Relaxed structures from a DFT study of interstitial Mg at the threading edge (a-type) dislocation in GaN (P63mc)

They can include metastable forms and reference structures, such as a clean host or a free molecule. Learned potentials proposed many of the starting structures, and made any amorphous part.

The defect in the dipole's cell (Ga340MgN340, charge +2), relaxed in r2SCAN:
681
Lattice="27.1054 0 -0.0001 1.511 27.6512 -0.0001 0 0 10.3674" pbc="T T T"
Ga 16.184 1.62 0
Ga 19.521 1.559 0
Ga 22.866 1.613 0
Ga 17.973 9.803 0
Ga 21.074 9.771 0
Ga 24.165 9.848 -0.001
Ga 19.519 12.542 0.005
Ga 22.579 12.565 0.005
Ga 16.486 12.676 0.002
Ga 25.597 12.751 0
Ga 21.037 15.272 0.007
Ga 18.024 15.392 0.011
Ga 24.044 15.442 0.01
Ga 15.055 15.644 0.002
Ga 27.001 15.75 0.001
Ga 19.575 18.063 0.039
Ga 22.48 18.093 0.037
Ga 16.658 18.388 0.005
Ga 25.396 18.456 0.005
Ga 13.652 18.6 0.004
Ga 1.314 18.68 0.004
Ga 10.601 18.746 0
Ga 4.397 18.795 0
Ga 18.371 21.105 0.013
Ga 23.675 21.146 0.015
Ga 15.373 21.319 0.018
Ga 26.695 21.369 0.018
Ga 2.73 21.505 0.004
Ga 12.259 21.463 0.004
Ga 5.911 21.568 0
Ga 9.095 21.552 0
Ga 21.044 23.808 0.042
Ga 17.48 23.92 0.022
Ga 24.599 23.947 0.022
Ga 14.102 24.107 0.007
Ga 27.992 24.134 0.007
Ga 10.788 24.247 0.001
Ga 4.217 24.264 0.001
Ga 7.506 24.301 -0.001
Ga 19.328 26.512 0.008
Ga 22.741 26.517 0.008
Ga 15.924 26.674 0.005
Ga 26.16 26.683 0.006
Ga 2.459 26.864 0.002
Ga 12.539 26.857 0.002
Mg 21.011 21.031 0.154
N 25.953 7.145 1.95
N 2.091 7.362 1.946
N 9.893 7.412 1.947
N 5.212 7.797 1.943
N 6.78 7.807 1.944
N 17.977 9.815 1.944
N 21.077 9.78 1.944
N 24.169 9.86 1.942
N 14.906 9.952 1.944
N 11.878 10.143 1.94
N 27.21 10.054 1.939
N 3.034 10.376 1.917
N 8.943 10.417 1.916
N 5.988 10.65 1.892
N 19.525 12.562 1.939
N 22.572 12.584 1.938
N 16.501 12.702 1.942
N 25.581 12.776 1.939
N 13.508 12.913 1.941
N 1.435 13.066 1.933
N 10.532 13.134 1.932
N 4.437 13.292 1.923
N 7.526 13.313 1.923
N 21.036 15.293 1.926
N 18.043 15.428 1.943
N 24.024 15.475 1.941
N 15.078 15.681 1.945
N 26.977 15.781 1.941
N 12.083 15.878 1.94
N 2.888 15.99 1.936
N 9.056 16.031 1.936
N 5.97 16.069 1.935
N 19.573 18.099 1.946
N 22.483 18.122 1.944
N 16.68 18.435 1.945
N 25.374 18.497 1.943
N 13.67 18.622 1.946
N 1.297 18.698 1.944
N 4.39 18.805 1.943
N 7.509 18.825 1.943
N 10.614 18.76 1.944
N 19.522 1.526 1.965
N 16.194 1.584 1.965
N 22.857 1.572 1.965
N 12.818 1.748 1.963
N 26.251 1.73 1.962
N 2.562 1.918 1.964
N 9.421 1.932 1.964
N 5.995 2.096 1.97
N 17.883 4.276 1.958
N 21.164 4.262 1.957
N 24.471 4.335 1.958
N 14.588 4.37 1.958
N 0.729 4.498 1.959
N 11.244 4.536 1.959
N 4.168 4.712 1.966
N 7.818 4.73 1.967
N 19.524 7.008 1.951
N 22.732 7.031 1.951
N 16.324 7.072 1.951
N 13.122 7.211 1.951
N 18.527 21.146 1.951
N 23.525 21.173 1.952
N 15.442 21.308 1.968
N 26.627 21.353 1.967
N 2.707 21.496 1.955
N 9.104 21.548 1.952
N 12.286 21.458 1.956
N 5.907 21.562 1.952
N 21.034 23.609 1.989
N 17.489 23.888 1.977
N 24.584 23.907 1.977
N 14.116 24.074 1.965
N 27.978 24.096 1.965
N 4.21 24.238 1.96
N 10.797 24.224 1.961
N 7.507 24.282 1.959
N 19.35 26.45 1.977
N 22.717 26.451 1.976
N 15.936 26.638 1.969
N 26.148 26.64 1.968
N 2.45 26.825 1.964
N 12.548 26.824 1.964
N 5.834 26.98 1.965
N 9.178 26.98 1.965
Ga 19.867 19.915 2.496
Ga 22.187 19.938 2.495
Ga 17.849 0.68 2.594
Ga 21.195 0.68 2.594
Ga 14.467 0.835 2.594
Ga 24.592 0.834 2.594
Ga 0.895 1.014 2.593
Ga 11.079 1.016 2.593
Ga 4.311 1.184 2.589
Ga 7.678 1.185 2.589
Ga 16.217 3.441 2.59
Ga 19.52 3.383 2.591
Ga 22.832 3.427 2.59
Ga 12.88 3.593 2.589
Ga 26.188 3.572 2.59
Ga 2.485 3.76 2.593
Ga 9.497 3.777 2.592
Ga 5.996 3.976 2.593
Ga 17.908 6.122 2.59
Ga 21.135 6.107 2.59
Ga 14.685 6.216 2.588
Ga 24.374 6.178 2.588
Ga 0.529 6.335 2.586
Ga 11.448 6.379 2.586
Ga 3.82 6.535 2.586
Ga 8.174 6.556 2.587
Ga 19.519 8.845 2.592
Ga 16.4 8.913 2.592
Ga 22.65 8.866 2.592
Ga 25.758 8.979 2.592
Ga 13.321 9.053 2.591
Ga 1.702 9.185 2.591
Ga 10.29 9.244 2.59
Ga 4.612 9.552 2.582
Ga 7.377 9.569 2.581
Ga 17.976 11.642 2.594
Ga 21.057 11.603 2.594
Ga 24.133 11.685 2.593
Ga 14.939 11.791 2.592
Ga 27.156 11.891 2.589
Ga 11.941 11.991 2.587
Ga 3.01 12.193 2.586
Ga 8.971 12.236 2.585
Ga 5.989 12.403 2.584
Ga 19.508 14.368 2.595
Ga 22.577 14.39 2.594
Ga 16.487 14.527 2.594
Ga 25.592 14.599 2.592
Ga 13.512 14.756 2.59
Ga 1.447 14.891 2.589
Ga 10.522 14.962 2.587
Ga 4.451 15.093 2.589
Ga 7.506 15.114 2.588
Ga 21.036 17.067 2.593
Ga 18.034 17.236 2.599
Ga 24.034 17.282 2.598
Ga 15.104 17.521 2.593
Ga 26.96 17.611 2.593
Ga 12.096 17.711 2.591
Ga 2.878 17.808 2.592
Ga 5.957 17.886 2.589
Ga 9.045 17.851 2.59
Ga 16.91 20.25 2.618
Ga 25.151 20.305 2.618
Ga 1.166 20.518 2.598
Ga 13.806 20.45 2.597
Ga 4.33 20.63 2.592
Ga 10.667 20.589 2.591
Ga 7.503 20.652 2.59
Ga 19.108 22.923 2.604
Ga 22.959 22.945 2.605
Ga 15.723 23.132 2.596
Ga 26.358 23.172 2.596
Ga 2.587 23.324 2.592
Ga 12.409 23.29 2.591
Ga 5.872 23.394 2.59
Ga 9.136 23.381 2.59
Ga 21.032 25.557 2.608
Ga 17.585 25.731 2.602
Ga 24.489 25.746 2.602
Ga 14.19 25.911 2.596
Ga 27.903 25.929 2.596
Ga 4.178 26.078 2.591
Ga 7.506 26.125 2.59
Ga 10.828 26.066 2.591
N 12.89 3.604 4.55
N 26.176 3.588 4.55
N 17.913 6.125 4.543
N 21.128 6.112 4.543
N 14.711 6.215 4.54
N 24.347 6.182 4.54
N 0.446 6.326 4.535
N 11.535 6.364 4.536
N 3.56 6.493 4.514
N 8.438 6.512 4.515
N 19.516 8.842 4.536
N 16.404 8.904 4.535
N 22.643 8.863 4.535
N 13.341 9.039 4.532
N 25.74 8.97 4.531
N 1.661 9.168 4.525
N 10.333 9.222 4.526
N 4.539 9.538 4.493
N 7.453 9.555 4.493
N 17.968 11.631 4.533
N 21.056 11.596 4.533
N 24.139 11.675 4.531
N 14.937 11.78 4.533
N 27.158 11.881 4.529
N 11.941 11.974 4.53
N 3.004 12.191 4.517
N 8.978 12.232 4.516
N 5.989 12.369 4.504
N 19.501 14.351 4.527
N 22.586 14.373 4.527
N 16.489 14.525 4.533
N 25.592 14.598 4.531
N 13.512 14.743 4.534
N 1.447 14.888 4.528
N 10.519 14.954 4.528
N 4.455 15.08 4.522
N 7.499 15.1 4.522
N 21.038 17.016 4.512
N 18.077 17.247 4.531
N 23.994 17.295 4.531
N 15.137 17.516 4.54
N 26.929 17.612 4.537
N 12.11 17.705 4.537
N 2.863 17.804 4.534
N 9.045 17.845 4.533
N 5.951 17.882 4.532
N 20.238 19.868 4.498
N 21.819 19.883 4.498
N 4.305 20.634 4.544
N 10.69 20.589 4.545
N 7.501 20.655 4.543
N 5.866 23.407 4.55
N 17.847 0.691 4.561
N 21.196 0.693 4.56
N 14.471 0.85 4.557
N 24.586 0.854 4.557
N 0.889 1.038 4.556
N 11.084 1.035 4.556
N 4.314 1.214 4.559
N 7.675 1.213 4.559
N 19.52 3.392 4.552
N 22.828 3.441 4.551
N 16.219 3.451 4.551
N 2.47 3.773 4.556
N 9.513 3.785 4.556
N 5.996 4.034 4.568
N 17.11 20.251 4.568
N 24.957 20.307 4.567
N 13.88 20.449 4.552
N 28.202 20.521 4.55
N 19.199 22.931 4.57
N 22.87 22.955 4.571
N 15.77 23.137 4.562
N 26.312 23.181 4.561
N 2.566 23.337 4.554
N 12.429 23.299 4.555
N 9.14 23.392 4.55
N 21.033 25.567 4.577
N 17.6 25.734 4.569
N 24.473 25.753 4.568
N 14.201 25.925 4.559
N 27.89 25.948 4.559
N 4.175 26.101 4.556
N 7.506 26.143 4.554
N 10.829 26.085 4.556
Ga 4.885 7.715 5.078
Ga 7.11 7.73 5.079
Ga 16.186 1.616 5.183
Ga 19.521 1.555 5.183
Ga 22.864 1.607 5.183
Ga 12.816 1.775 5.182
Ga 26.253 1.762 5.182
Ga 2.56 1.946 5.181
Ga 9.423 1.956 5.181
Ga 5.996 2.133 5.177
Ga 17.882 4.293 5.18
Ga 21.163 4.281 5.18
Ga 14.591 4.387 5.177
Ga 24.467 4.356 5.177
Ga 0.712 4.514 5.174
Ga 11.262 4.548 5.173
Ga 4.123 4.742 5.179
Ga 7.866 4.759 5.179
Ga 19.522 7.012 5.179
Ga 22.72 7.034 5.178
Ga 16.334 7.073 5.178
Ga 25.911 7.146 5.175
Ga 13.166 7.208 5.174
Ga 1.946 7.353 5.174
Ga 10.042 7.401 5.173
Ga 17.972 9.802 5.183
Ga 21.074 9.769 5.183
Ga 24.166 9.847 5.183
Ga 14.908 9.939 5.181
Ga 27.196 10.042 5.18
Ga 11.893 10.127 5.178
Ga 3.014 10.373 5.172
Ga 8.968 10.413 5.172
Ga 5.99 10.572 5.159
Ga 19.517 12.536 5.187
Ga 22.58 12.558 5.186
Ga 16.491 12.684 5.183
Ga 25.592 12.759 5.182
Ga 13.496 12.89 5.181
Ga 1.448 13.053 5.178
Ga 10.524 13.119 5.178
Ga 4.454 13.262 5.176
Ga 7.514 13.283 5.176
Ga 21.037 15.246 5.193
Ga 18.046 15.409 5.182
Ga 24.023 15.456 5.182
Ga 15.068 15.655 5.184
Ga 26.989 15.761 5.184
Ga 12.072 15.858 5.183
Ga 2.902 15.97 5.182
Ga 9.043 16.011 5.181
Ga 5.971 16.052 5.18
Ga 19.641 18.097 5.155
Ga 22.418 18.119 5.157
Ga 16.712 18.407 5.192
Ga 25.346 18.472 5.193
Ga 13.682 18.602 5.187
Ga 1.287 18.682 5.187
Ga 10.613 18.746 5.184
Ga 4.386 18.796 5.184
Ga 7.506 18.816 5.183
Ga 18.829 21.112 5.173
Ga 23.23 21.138 5.172
Ga 15.532 21.301 5.171
Ga 26.542 21.35 5.171
Ga 2.681 21.499 5.183
Ga 9.108 21.549 5.182
Ga 12.312 21.457 5.182
Ga 5.9 21.565 5.182
Ga 21.033 23.697 5.197
Ga 17.507 23.9 5.199
Ga 24.567 23.922 5.199
Ga 14.121 24.091 5.188
Ga 27.972 24.117 5.189
Ga 10.796 24.24 5.184
Ga 4.21 24.257 5.184
Ga 7.506 24.297 5.183
Ga 19.338 26.496 5.187
Ga 22.728 26.499 5.187
Ga 15.929 26.669 5.189
Ga 26.153 26.676 5.189
Ga 2.454 26.857 5.185
Ga 12.543 26.851 5.185
Ga 5.839 27.008 5.182
Ga 9.172 27.005 5.182
N 19.522 1.526 7.149
N 16.193 1.584 7.149
N 22.857 1.572 7.148
N 12.82 1.745 7.147
N 26.25 1.728 7.146
N 2.562 1.918 7.147
N 9.422 1.931 7.148
N 17.883 4.275 7.141
N 21.164 4.262 7.141
N 24.471 4.335 7.141
N 14.588 4.369 7.141
N 0.729 4.497 7.142
N 11.244 4.535 7.143
N 4.168 4.712 7.15
N 19.524 7.008 7.135
N 22.732 7.03 7.134
N 16.324 7.072 7.135
N 25.953 7.145 7.133
N 13.122 7.211 7.134
N 2.091 7.362 7.129
N 9.893 7.412 7.13
N 5.212 7.797 7.126
N 6.78 7.808 7.127
N 17.977 9.814 7.128
N 21.077 9.778 7.127
N 24.169 9.859 7.126
N 14.907 9.952 7.127
N 11.878 10.144 7.123
N 27.209 10.055 7.122
N 3.034 10.376 7.1
N 8.943 10.418 7.1
N 5.987 10.65 7.075
N 19.525 12.557 7.122
N 22.572 12.58 7.121
N 16.503 12.702 7.124
N 25.579 12.777 7.121
N 13.509 12.914 7.125
N 1.434 13.068 7.116
N 10.533 13.135 7.116
N 4.437 13.293 7.106
N 7.526 13.314 7.106
N 21.036 15.284 7.118
N 18.05 15.422 7.116
N 24.015 15.471 7.115
N 15.083 15.682 7.128
N 26.971 15.784 7.124
N 12.086 15.88 7.124
N 2.885 15.991 7.119
N 9.057 16.032 7.119
N 5.969 16.069 7.118
N 19.603 18.092 7.086
N 22.448 18.121 7.089
N 16.698 18.431 7.134
N 25.355 18.494 7.134
N 13.678 18.623 7.13
N 1.288 18.699 7.128
N 4.387 18.805 7.126
N 7.509 18.825 7.126
N 10.617 18.761 7.127
N 18.661 21.131 7.11
N 23.401 21.159 7.109
N 15.449 21.323 7.116
N 26.622 21.369 7.115
N 2.704 21.498 7.131
N 9.105 21.548 7.133
N 12.289 21.461 7.131
N 5.906 21.562 7.133
N 14.121 24.072 7.149
N 27.973 24.094 7.149
N 4.208 24.237 7.143
N 10.799 24.223 7.144
N 7.507 24.282 7.142
N 2.449 26.825 7.147
N 12.549 26.823 7.147
N 5.834 26.98 7.148
N 9.178 26.979 7.148
N 5.995 2.096 7.154
N 7.819 4.73 7.151
N 21.032 23.621 7.187
N 17.514 23.864 7.171
N 24.561 23.884 7.169
N 19.349 26.453 7.158
N 22.717 26.454 7.158
N 15.94 26.631 7.153
N 26.143 26.634 7.153
Ga 17.848 0.679 7.775
Ga 21.196 0.679 7.775
Ga 14.469 0.831 7.776
Ga 24.59 0.831 7.776
Ga 0.895 1.014 7.776
Ga 11.08 1.015 7.776
Ga 4.311 1.184 7.772
Ga 7.678 1.185 7.772
Ga 16.216 3.441 7.773
Ga 19.52 3.383 7.774
Ga 22.832 3.426 7.773
Ga 12.88 3.592 7.772
Ga 26.187 3.571 7.773
Ga 2.485 3.76 7.776
Ga 9.497 3.776 7.776
Ga 5.996 3.976 7.776
Ga 17.908 6.122 7.773
Ga 21.135 6.107 7.773
Ga 14.685 6.216 7.772
Ga 24.374 6.177 7.772
Ga 0.529 6.335 7.77
Ga 11.448 6.378 7.769
Ga 3.819 6.535 7.769
Ga 8.174 6.556 7.77
Ga 19.519 8.844 7.776
Ga 16.4 8.912 7.776
Ga 22.65 8.865 7.776
Ga 25.758 8.979 7.776
Ga 13.322 9.054 7.774
Ga 1.701 9.185 7.774
Ga 10.29 9.244 7.773
Ga 4.611 9.552 7.765
Ga 7.377 9.569 7.764
Ga 17.975 11.639 7.778
Ga 21.057 11.599 7.779
Ga 24.134 11.683 7.777
Ga 14.94 11.791 7.775
Ga 27.155 11.891 7.772
Ga 11.942 11.992 7.771
Ga 3.01 12.194 7.769
Ga 8.971 12.237 7.768
Ga 5.988 12.404 7.768
Ga 19.506 14.357 7.784
Ga 22.578 14.379 7.784
Ga 16.487 14.524 7.777
Ga 25.59 14.596 7.776
Ga 13.514 14.756 7.773
Ga 1.445 14.892 7.773
Ga 10.523 14.963 7.771
Ga 4.45 15.094 7.772
Ga 7.506 15.115 7.771
Ga 21.035 17.043 7.795
Ga 18.03 17.206 7.785
Ga 24.036 17.255 7.785
Ga 15.104 17.518 7.78
Ga 26.959 17.61 7.781
Ga 12.098 17.713 7.774
Ga 2.875 17.809 7.775
Ga 5.956 17.887 7.773
Ga 9.046 17.852 7.773
Ga 16.865 20.261 7.76
Ga 25.195 20.32 7.76
Ga 1.17 20.523 7.77
Ga 13.803 20.455 7.769
Ga 4.33 20.631 7.771
Ga 10.667 20.59 7.77
Ga 7.503 20.652 7.771
Ga 19.157 22.919 7.802
Ga 22.914 22.944 7.799
Ga 15.73 23.137 7.78
Ga 26.353 23.178 7.78
Ga 2.586 23.325 7.774
Ga 12.41 23.291 7.773
Ga 5.872 23.394 7.772
Ga 9.136 23.381 7.772
Ga 21.033 25.559 7.762
Ga 17.592 25.72 7.776
Ga 24.482 25.736 7.776
Ga 14.191 25.911 7.776
Ga 27.902 25.929 7.777
Ga 4.178 26.078 7.774
Ga 7.506 26.125 7.773
Ga 10.828 26.066 7.774
Ga 19.566 19.741 7.919
Ga 22.494 19.771 7.919
N 17.845 0.697 9.743
N 21.199 0.7 9.743
N 14.471 0.852 9.74
N 24.587 0.858 9.739
N 0.891 1.042 9.739
N 11.083 1.038 9.739
N 4.315 1.217 9.742
N 7.674 1.216 9.742
N 19.52 3.394 9.735
N 22.829 3.444 9.734
N 16.219 3.454 9.734
N 12.89 3.605 9.733
N 26.177 3.59 9.733
N 2.47 3.774 9.739
N 9.513 3.787 9.74
N 17.913 6.125 9.726
N 21.128 6.113 9.726
N 14.712 6.216 9.724
N 24.347 6.183 9.724
N 0.446 6.327 9.719
N 11.535 6.364 9.719
N 3.56 6.493 9.697
N 8.438 6.512 9.698
N 19.517 8.843 9.72
N 16.405 8.905 9.719
N 22.642 8.864 9.719
N 13.34 9.037 9.716
N 25.739 8.97 9.715
N 1.662 9.165 9.709
N 10.332 9.22 9.709
N 4.54 9.536 9.676
N 7.453 9.553 9.677
N 17.97 11.633 9.717
N 21.056 11.599 9.717
N 24.137 11.677 9.715
N 14.933 11.773 9.716
N 27.161 11.875 9.712
N 11.938 11.971 9.714
N 3.007 12.187 9.7
N 8.977 12.23 9.7
N 5.99 12.367 9.687
N 19.501 14.362 9.714
N 22.585 14.385 9.713
N 16.475 14.509 9.714
N 25.605 14.583 9.712
N 13.501 14.734 9.717
N 1.457 14.879 9.71
N 10.514 14.95 9.711
N 4.459 15.076 9.705
N 7.499 15.097 9.705
N 21.036 17.073 9.705
N 18.028 17.21 9.709
N 24.038 17.261 9.709
N 15.095 17.497 9.721
N 26.969 17.594 9.719
N 12.09 17.699 9.719
N 2.882 17.798 9.716
N 9.038 17.841 9.716
N 5.956 17.879 9.715
N 19.628 19.841 9.737
N 22.423 19.877 9.737
N 16.809 20.245 9.705
N 25.249 20.308 9.706
N 13.782 20.449 9.725
N 1.189 20.521 9.724
N 4.334 20.633 9.724
N 10.658 20.588 9.725
N 7.5 20.654 9.724
N 26.34 23.187 9.749
N 2.579 23.343 9.738
N 12.415 23.304 9.738
N 5.87 23.409 9.733
N 9.137 23.395 9.734
N 21.034 25.602 9.744
N 17.6 25.737 9.745
N 24.476 25.76 9.745
N 14.196 25.934 9.741
N 27.897 25.959 9.74
N 4.178 26.106 9.739
N 7.506 26.146 9.737
N 10.826 26.09 9.739
N 5.996 4.035 9.752
N 19.199 22.862 9.785
N 22.879 22.9 9.781
N 15.744 23.14 9.751
Ga 4.886 7.713 10.261
Ga 7.111 7.729 10.263
Ga 5.991 10.571 10.343
Ga 12.815 1.777 10.365
Ga 26.255 1.765 10.366
Ga 2.561 1.949 10.365
Ga 9.422 1.958 10.364
Ga 5.996 2.135 10.361
Ga 17.882 4.294 10.363
Ga 21.163 4.283 10.363
Ga 14.591 4.388 10.361
Ga 24.467 4.358 10.361
Ga 0.713 4.515 10.357
Ga 11.261 4.549 10.357
Ga 4.124 4.742 10.363
Ga 7.865 4.759 10.363
Ga 19.522 7.013 10.363
Ga 22.719 7.036 10.362
Ga 16.334 7.074 10.362
Ga 25.911 7.147 10.359
Ga 13.165 7.207 10.358
Ga 1.947 7.352 10.357
Ga 10.042 7.4 10.357
Ga 14.907 9.935 10.365
Ga 27.198 10.039 10.364
Ga 11.892 10.125 10.362
Ga 3.015 10.37 10.356
Ga 8.967 10.412 10.355
Ga 13.493 12.884 10.364
Ga 1.451 13.047 10.362
Ga 10.522 13.117 10.361
Ga 4.455 13.259 10.36
Ga 7.514 13.281 10.359
Ga 12.065 15.854 10.366
Ga 2.908 15.966 10.365
Ga 9.041 16.009 10.364
Ga 5.973 16.05 10.363
Ga 7.505 18.816 10.366
Ga 5.841 27.011 10.366
Ga 9.171 27.009 10.366
